Relaxed point defects in SrMg5Ge2 (Immm)

Each is one defect in a periodic cell, named by the atoms that it adds and removes. Nearby atoms may have rearranged, and its site needn't be the most stable one. Unless it was free, the lattice is the bulk crystal's, which may come from another functional.

One interstitial H atom (Ge8HMg20Sr4), relaxed in r2SCAN with the lattice free:
33
Lattice="8.6706 0.0006 0 4.3347 -8.1115 0 -8.67 8.1112 -10.6576" pbc="T T T"
Mg -2.192 2.528 -9.076
Mg 2.143 2.516 -9.107
Mg -6.556 5.496 -9.097
Mg -2.203 5.514 -9.099
Ge -2.222 -0.035 -8.131
Ge 2.111 -0.025 -8.137
Ge -4.384 4.032 -7.974
Ge -0.051 4.048 -7.947
Mg -0.051 -1.514 -7.012
Mg 4.282 -1.505 -6.992
Mg -0.045 1.475 -6.998
Mg 4.282 1.478 -6.987
Mg 2.115 0 -5.382
Mg 6.45 0 -5.381
Sr -2.225 4.036 -5.385
Sr 2.11 4.036 -5.378
Mg -0.053 -1.505 -3.771
Mg 4.285 -1.514 -3.752
Mg -0.053 1.477 -3.777
Mg 4.29 1.475 -3.765
Ge 4.286 -4.079 -2.789
Ge 8.619 -4.063 -2.817
Ge 2.113 -0.034 -2.632
Ge 6.447 -0.025 -2.627
Mg 6.478 -5.583 -1.687
Mg 10.813 -5.595 -1.656
Mg 2.114 -2.615 -1.666
Mg 6.467 -2.598 -1.665
H 3.379 -5.904 -0.053
Mg 4.317 -4.154 -0.053
Mg 8.615 -4.139 -0.053
Sr 4.259 -0.057 -0.053
Sr 8.621 -0.039 -0.053

One interstitial C atom (CGe16Mg40Sr8), relaxed in r2SCAN with the lattice free:
65
Lattice="-8.6911 8.0886 0 0 -8.0886 10.6914 17.3821 -16.1772 21.3828" pbc="T T T"
Mg -6.476 5.528 1.633
Ge -4.4 4.047 2.863
Mg -0.007 -1.475 3.69
Mg -4.323 1.5 3.728
Mg -2.16 0.003 5.33
Sr -6.506 4.047 5.33
Mg 0.003 -1.494 6.932
Mg -4.313 1.481 6.971
Ge 0.079 -4.041 7.797
Ge -6.506 0.003 8.064
Ge -2.16 -0.046 8.145
Mg 2.156 -5.522 9.027
Mg -2.16 -2.669 8.978
Mg 2.156 -2.56 9.027
Sr 4.319 -8.039 10.676
Mg -4.304 -4.041 10.676
C -2.16 -4.041 10.676
Mg -0.016 -4.041 10.676
Mg 2.156 -5.522 12.325
Mg 2.156 -2.56 12.325
Mg -2.16 -5.414 12.373
Mg -2.16 -2.669 12.373
Ge 6.531 -8.135 13.207
Ge 2.185 -8.085 13.288
Ge 0.079 -4.041 13.554
Mg 4.368 -9.583 14.42
Mg 8.694 -9.583 14.42
Mg 0.003 -6.588 14.42
Mg 4.378 -6.607 14.381
Mg 2.185 -8.085 16.022
Mg 6.531 -8.085 16.022
Sr 2.185 -4.041 16.022
Sr 6.531 -12.13 16.067
Mg 4.368 -6.588 17.624
Mg 4.378 -9.564 17.662
Mg 8.684 -9.564 17.662
Mg -0.007 -6.607 17.662
Ge 12.982 -12.13 18.489
Ge 4.361 -12.13 18.638
Ge 8.7 -12.13 18.638
Ge 2.185 -8.085 18.755
Ge 6.531 -8.036 18.836
Mg 10.906 -13.611 19.719
Mg 10.906 -10.649 19.719
Mg 6.531 -13.625 19.769
Mg 6.531 -10.635 19.769
Sr 8.742 -16.127 21.367
Mg 4.348 -12.13 21.367
Mg 8.713 -12.13 21.367
Sr 4.319 -8.132 21.367
Mg 6.531 -13.625 22.966
Mg 10.906 -13.611 23.016
Mg 6.531 -10.635 22.966
Ge 15.222 -16.125 23.898
Ge 10.876 -16.174 23.979
Ge 4.361 -12.13 24.096
Ge 8.7 -12.13 24.096
Mg 13.069 -17.652 25.072
Mg 8.684 -14.696 25.072
Mg 10.876 -16.174 26.713
Sr 6.531 -12.13 26.668
Mg 13.059 -17.671 28.315
Mg 8.694 -14.677 28.315
Mg 15.222 -21.591 30.361
Sr 8.742 -16.221 32.059

One interstitial F atom (FGe16Mg40Sr8), relaxed in r2SCAN with the lattice free:
65
Lattice="-8.658 8.104 0 -0.006 -8.1104 10.6869 17.3159 -16.208 21.3737" pbc="T T T"
Mg -6.473 5.525 1.562
Ge -4.311 4.032 2.707
Mg 0.039 -1.516 3.687
Mg -4.289 1.473 3.687
Mg -2.122 -0.037 5.301
Sr -6.517 3.985 5.301
Mg 0.039 -1.516 6.914
Mg -4.289 1.473 6.914
Ge 0.028 -4.074 7.897
Ge 4.347 -4.072 7.894
Ge -6.453 -0.013 8.06
Ge -2.125 -0.009 8.052
Mg 2.196 -5.558 9.025
Mg -2.131 -2.58 9.018
Mg 2.185 -2.579 9.039
Mg 0.026 -4.074 10.646
Sr -4.295 -0.015 10.628
Mg -2.122 -2.576 12.244
Mg -2.133 -5.559 12.264
Mg 2.202 -5.559 12.262
Mg 2.206 -2.575 12.254
Ge 2.2 -8.127 13.222
Ge 6.532 -8.122 13.239
Ge 0.03 -4.068 13.402
Mg 4.362 -9.62 14.28
Mg 8.743 -9.603 14.344
Mg 0.045 -6.638 14.361
Mg 4.36 -6.625 14.377
F 5.468 -9.921 15.987
Mg 2.168 -8.125 15.987
Mg 6.557 -8.134 15.987
Sr -2.122 -4.093 15.987
Sr 2.199 -4.059 15.987
Mg 8.743 -9.603 17.631
Mg 0.045 -6.638 17.614
Mg 4.36 -6.625 17.598
Mg 4.362 -9.62 17.695
Ge 8.688 -12.172 18.573
Ge 6.532 -8.122 18.735
Ge 2.2 -8.127 18.753
Mg 6.525 -13.663 19.71
Mg 10.86 -13.663 19.713
Mg 6.536 -10.68 19.73
Mg 10.864 -10.679 19.721
Mg 4.361 -12.172 21.336
Mg 8.684 -12.178 21.329
Sr 0.024 -8.12 21.336
Sr 4.363 -8.119 21.347
Mg 10.854 -13.662 22.95
Mg 6.52 -13.674 22.952
Mg 6.527 -10.684 22.957
Ge 10.863 -16.221 23.915
Ge 15.191 -16.217 23.923
Ge 4.359 -12.175 24.091
Ge 8.686 -12.178 24.078
Mg 13.02 -17.719 25.063
Mg 8.687 -14.739 25.058
Mg 10.855 -16.22 26.674
Sr 6.522 -12.173 26.674
Mg 13.02 -17.719 28.286
Mg 8.687 -14.739 28.291
Ge 13.017 -20.279 29.258
Mg 15.178 -21.778 30.396
Mg 13.019 -20.276 32.013
Sr 8.682 -16.224 32.013

One interstitial N atom (Ge16Mg40NSr8), relaxed in r2SCAN with the lattice free:
65
Lattice="-8.6794 8.0929 0 0 -8.0929 10.6432 17.3589 -16.1858 21.2863" pbc="T T T"
Mg -6.459 5.531 1.6
Ge -4.364 4.05 2.804
Mg 0.005 -1.478 3.677
Mg -4.319 1.496 3.697
Mg -2.157 0.003 5.306
Sr -6.497 4.05 5.306
Mg 0.004 -1.49 6.916
Mg -4.319 1.484 6.936
Ge 0.049 -4.043 7.809
Ge -6.497 0.003 8.043
Ge -2.157 -0.046 8.111
Mg 2.144 -5.525 9.012
Mg -2.157 -2.664 8.983
Mg 2.144 -2.562 9.012
Sr 4.311 -8.025 10.628
Mg -4.263 -4.043 10.628
N -2.157 -4.043 10.628
Mg -0.052 -4.043 10.628
Mg 2.144 -5.525 12.244
Mg 2.144 -2.562 12.244
Mg -2.157 -5.423 12.273
Mg -2.157 -2.664 12.273
Ge 6.522 -8.139 13.145
Ge 2.182 -8.09 13.212
Ge 0.049 -4.043 13.447
Mg 4.36 -9.583 14.34
Mg 8.684 -9.583 14.34
Mg 0.004 -6.597 14.34
Mg 4.36 -6.609 14.32
Mg 2.182 -8.09 15.949
Mg 6.522 -8.09 15.949
Sr 2.182 -4.043 15.949
Sr 6.522 -12.136 15.989
Mg 4.36 -9.571 17.579
Mg 8.684 -9.571 17.579
Mg 0.005 -6.609 17.579
Mg 4.36 -6.597 17.559
Ge 4.348 -12.136 18.544
Ge 8.697 -12.136 18.544
Ge 12.995 -12.136 18.452
Ge 2.182 -8.09 18.686
Ge 6.522 -8.04 18.754
Mg 6.522 -13.628 19.668
Mg 10.9 -13.618 19.655
Mg 10.9 -10.655 19.655
Mg 6.522 -10.645 19.668
Sr 8.733 -16.118 21.271
Mg 4.339 -12.136 21.271
Mg 8.705 -12.136 21.271
Sr 4.311 -8.155 21.271
Sr 8.733 -8.155 21.271
Mg 6.522 -13.628 22.874
Mg 10.9 -13.618 22.887
Mg 6.522 -10.645 22.874
Ge 15.202 -16.133 23.788
Ge 10.862 -16.183 23.855
Ge 4.348 -12.136 23.998
Ge 8.697 -12.136 23.998
Mg 13.04 -17.664 24.963
Mg 8.684 -14.702 24.963
Mg 10.862 -16.183 26.593
Sr 6.522 -12.136 26.553
Mg 13.04 -17.676 28.202
Mg 8.684 -14.69 28.202
Mg 15.202 -21.609 30.269

One interstitial B atom (BGe16Mg40Sr8, net moment 0.6 μB), relaxed in r2SCAN with the lattice free:
65
Lattice="-8.6906 8.0932 0 0 -8.0933 10.7459 17.3812 -16.1865 21.4918" pbc="T T T"
Mg -6.504 5.533 1.673
Ge -4.399 4.045 2.898
Mg -0.002 -1.486 3.744
Mg -4.336 1.49 3.791
Sr 2.187 -4.049 5.385
Mg -2.158 -0.002 5.385
Mg 0.019 -1.494 6.979
Mg -4.315 1.482 7.026
Ge 0.082 -4.049 7.872
Ge -6.504 -0.002 8.13
Ge -2.158 -0.03 8.185
Mg -2.158 -2.634 8.973
Mg 2.187 -5.537 9.097
Mg 2.187 -2.56 9.097
Sr 0.038 -8.102 10.758
Sr 4.336 -8.088 10.758
B -2.158 -4.049 10.758
Mg 0.09 -4.049 10.758
Mg 2.187 -5.537 12.419
Mg 2.187 -2.56 12.419
Mg -2.158 -5.464 12.543
Mg -2.158 -2.634 12.543
Ge 6.532 -8.123 13.331
Ge 2.187 -8.095 13.385
Ge 0.082 -4.049 13.644
Mg 4.354 -9.588 14.537
Mg 8.71 -9.588 14.537
Mg 0.019 -6.603 14.537
Mg 4.376 -6.611 14.49
Sr 10.877 -12.142 16.131
Mg 2.187 -8.095 16.131
Mg 6.532 -8.095 16.131
Sr 6.532 -12.142 16.187
Mg 4.354 -6.603 17.725
Mg 4.376 -9.58 17.772
Mg 8.689 -9.58 17.772
Mg -0.002 -6.611 17.772
Ge 12.982 -12.142 18.618
Ge 4.368 -12.142 18.757
Ge 8.696 -12.142 18.757
Ge 2.187 -8.095 18.876
Ge 6.532 -8.067 18.931
Mg 10.878 -13.631 19.843
Mg 10.878 -10.653 19.843
Mg 6.532 -13.638 19.904
Mg 6.532 -10.646 19.904
Sr 8.729 -16.181 21.504
Sr 13.026 -16.196 21.504
Mg 4.351 -12.142 21.504
Mg 8.714 -12.142 21.504
Mg 12.974 -12.142 21.504
Mg 6.532 -13.638 23.104
Mg 6.532 -10.646 23.104
Mg 10.878 -13.631 23.165
Ge 10.877 -16.189 24.131
Ge 15.223 -16.161 24.077
Ge 4.368 -12.142 24.25
Ge 8.696 -12.142 24.25
Mg 13.066 -17.673 25.235
Mg 8.689 -14.704 25.235
Sr 6.532 -12.142 26.82
Mg 10.877 -16.189 26.877
Mg 13.045 -17.681 28.471
Mg 8.71 -14.696 28.471
Mg 15.223 -21.65 30.465

One interstitial O atom (Ge16Mg40OSr8), relaxed in r2SCAN with the lattice free:
65
Lattice="8.646 8.0985 0 0.0111 -8.1102 10.7039 17.3362 -16.2438 21.4079" pbc="T T T"
Ge 2.163 -0.001 2.588
Ge 8.659 4.057 2.757
Mg 4.345 -1.487 3.711
Sr 10.824 4.052 5.325
Mg 6.494 0.017 5.351
Mg 4.359 -1.496 6.918
Mg 8.651 -1.49 6.964
Mg 8.648 1.499 7.001
Ge 4.356 -4.066 7.923
Ge 10.82 -0.013 8.105
Mg 2.205 -5.565 9.072
Mg 6.466 -5.531 9.096
Mg 6.543 -2.575 9.053
Mg 10.813 -2.567 9.077
Sr 8.613 -8.042 10.699
Mg 8.661 -4.09 10.699
Mg 12.979 -4.009 10.699
Sr 12.977 -0.021 10.699
Mg 10.836 -5.553 12.326
Mg 6.466 -5.531 12.302
Mg 10.813 -2.567 12.321
Mg 15.163 -2.577 12.308
Ge 6.5 -8.105 13.286
Ge 10.799 -8.083 13.355
Ge 17.347 -4.035 13.404
Ge 12.995 -4.071 13.451
Mg 8.648 -9.588 14.436
Mg 8.645 -6.604 14.444
Mg 12.993 -6.636 14.433
Mg 13.028 -9.618 14.479
Mg 15.162 -8.105 16.047
Sr 15.163 -4.069 16.034
Sr 10.846 -12.168 16.073
Mg 10.828 -8.118 16.075
Mg 13.013 -9.609 17.687
Mg 17.305 -9.6 17.665
Mg 13.01 -6.622 17.662
Mg 17.302 -6.616 17.657
Ge 8.681 -12.164 18.641
Ge 13.006 -12.181 18.65
Ge 19.456 -8.095 18.746
Ge 15.157 -8.117 18.816
Mg 19.541 -10.663 19.642
Mg 10.847 -13.663 19.776
Mg 15.118 -13.695 19.785
Mg 15.174 -10.687 19.794
Sr 17.313 -16.24 21.403
Mg 17.255 -12.366 21.403
Mg 21.57 -11.973 21.403
O 20.307 -10.429 21.403
Sr 21.52 -8.312 21.403
Mg 15.118 -13.695 23.021
Mg 19.53 -13.699 23.03
Mg 23.869 -10.708 23.048
Mg 19.541 -10.663 23.164
Ge 15.154 -16.243 23.986
Ge 21.681 -12.2 24.179
Mg 17.33 -17.722 25.138
Mg 17.327 -14.733 25.101
Mg 21.678 -14.744 25.144
Mg 19.496 -16.24 26.731
Sr 15.185 -20.29 26.771
Mg 21.661 -14.758 28.373
Ge 17.37 -20.256 29.402
Ge 23.811 -16.254 29.524

One interstitial He atom (Ge16HeMg40Sr8), relaxed in r2SCAN with the lattice free:
65
Lattice="-8.6666 8.1269 -0.0108 -0.0001 -8.1131 -10.6762 -17.3331 16.2262 21.3524" pbc="T T T"
Mg -2.174 -5.583 -9.062
Mg -8.65 1.501 -6.99
Mg -4.33 -1.506 -6.945
Mg -6.487 0 -5.351
Sr -10.822 4.053 -5.354
Mg -8.649 1.498 -3.761
Mg -4.319 -1.503 -3.726
Ge -8.649 4.048 -2.756
Ge -6.481 -0.001 -2.598
Ge -2.153 -0.017 -2.592
Mg -10.859 2.591 -1.654
Mg -6.44 2.591 -1.654
Mg -10.82 5.559 -1.622
Sr -8.649 0.316 -0.156
Mg -12.99 4.069 -0.006
Mg -8.65 4.066 -0.008
Sr -12.996 8.104 -0.007
Sr -8.65 8.105 -0.011
Mg -10.831 2.557 1.619
Mg -6.469 2.557 1.619
Mg -10.816 5.543 1.612
Mg -6.483 5.543 1.612
Ge -15.15 8.098 2.572
Ge -10.82 8.1 2.579
Ge -8.65 4.04 2.744
Ge -4.337 4.025 2.764
Mg -12.969 6.607 3.731
Mg -8.65 6.614 3.717
Mg -17.316 9.592 3.703
Mg -12.996 9.589 3.71
Mg -15.152 8.108 5.332
Mg -10.812 8.114 5.325
Sr -19.47 12.169 5.333
Sr -15.162 12.17 5.333
Mg -12.98 6.61 6.95
Mg -12.993 9.599 6.929
Mg -8.649 6.616 6.96
Mg -17.316 9.603 6.958
Ge -21.642 12.168 7.906
Ge -17.316 12.181 7.944
Ge -12.991 12.168 7.906
Ge -15.146 8.096 8.084
Ge -10.818 8.112 8.078
Mg -19.508 10.655 9.052
Mg -15.124 10.655 9.051
Mg -19.484 13.658 9.068
Mg -15.148 13.658 9.069
Mg -17.316 11.959 10.67
Mg -21.643 12.182 10.67
Sr -21.636 16.217 10.67
He -17.317 14.605 11.589
Mg -15.126 10.643 12.29
Mg -19.558 13.618 12.329
Mg -15.074 13.618 12.328
Ge -19.483 16.212 13.248
Ge -23.812 16.213 13.256
Ge -12.963 12.138 13.44
Ge -17.316 12.16 13.4
Mg -17.316 14.713 14.44
Mg -21.636 17.702 14.387
Mg -19.481 16.221 16.008
Sr -23.81 20.28 15.998
Mg -17.316 14.722 17.638
Mg -21.64 17.712 17.606
Mg -23.812 21.786 19.731

One interstitial Zn atom (Ge16Mg40Sr8Zn), relaxed in r2SCAN with the lattice free:
65
Lattice="-8.6992 8.1776 0.0104 0 -8.164 10.6383 17.3984 -16.328 21.2767" pbc="T T T"
Mg -6.472 5.549 1.652
Mg -0.002 -1.513 3.719
Mg -4.296 1.515 3.675
Mg -2.144 -0.006 5.318
Sr -6.528 4.08 5.329
Mg -4.308 1.501 6.879
Mg -0.002 -1.489 7.003
Ge -0.002 -4.078 7.978
Ge -6.499 -0.034 8.055
Ge -2.188 0.023 8.064
Mg 2.35 -5.603 8.931
Mg -2.249 -2.549 9.025
Mg 2.245 -2.549 9.025
Zn -0.002 -5.829 10.005
Mg 4.35 -4.133 10.658
Mg -0.002 -3.38 10.721
Sr -4.357 0.007 10.655
Mg -1.998 -5.604 12.082
Mg 1.994 -5.604 12.083
Mg -2.27 -2.547 12.324
Mg 2.266 -2.547 12.324
Ge 2.16 -8.172 13.2
Ge 6.502 -8.14 13.233
Ge -4.341 -4.067 13.409
Ge 4.337 -4.067 13.409
Ge -0.002 -4.038 13.384
Mg 8.697 -9.641 14.311
Mg -0.002 -6.661 14.328
Mg 4.292 -6.649 14.314
Mg 4.32 -9.649 14.372
Sr -2.163 -4.062 15.945
Sr 2.16 -4.062 15.945
Mg 2.14 -8.17 15.956
Mg 6.523 -8.128 15.964
Mg 4.336 -9.658 17.535
Mg 4.304 -6.663 17.518
Mg 8.697 -9.668 17.556
Mg -0.002 -6.646 17.575
Ge 4.37 -12.233 18.491
Ge 8.697 -12.239 18.545
Ge 13.025 -12.233 18.491
Ge 6.495 -8.198 18.694
Ge 2.184 -8.141 18.702
Mg 6.506 -13.761 19.667
Mg 10.889 -13.761 19.667
Mg 6.475 -10.783 19.653
Mg 10.92 -10.783 19.653
Sr 8.697 -16.246 21.28
Mg 8.697 -12.302 21.283
Mg 13.045 -12.297 21.296
Sr 8.697 -8.609 21.34
Sr 4.353 -8.157 21.293
Mg 6.511 -13.75 22.901
Mg 10.884 -13.75 22.901
Mg 6.468 -10.779 22.929
Ge 15.235 -16.336 23.839
Ge 10.893 -16.304 23.872
Ge 8.697 -12.238 24.022
Mg 13.075 -17.813 25.01
Mg 8.697 -14.814 25.007
Mg 10.872 -16.293 26.602
Sr 6.524 -12.248 26.605
Mg 13.058 -17.822 28.174
Mg 8.697 -14.849 28.343
Mg 15.045 -21.932 30.208
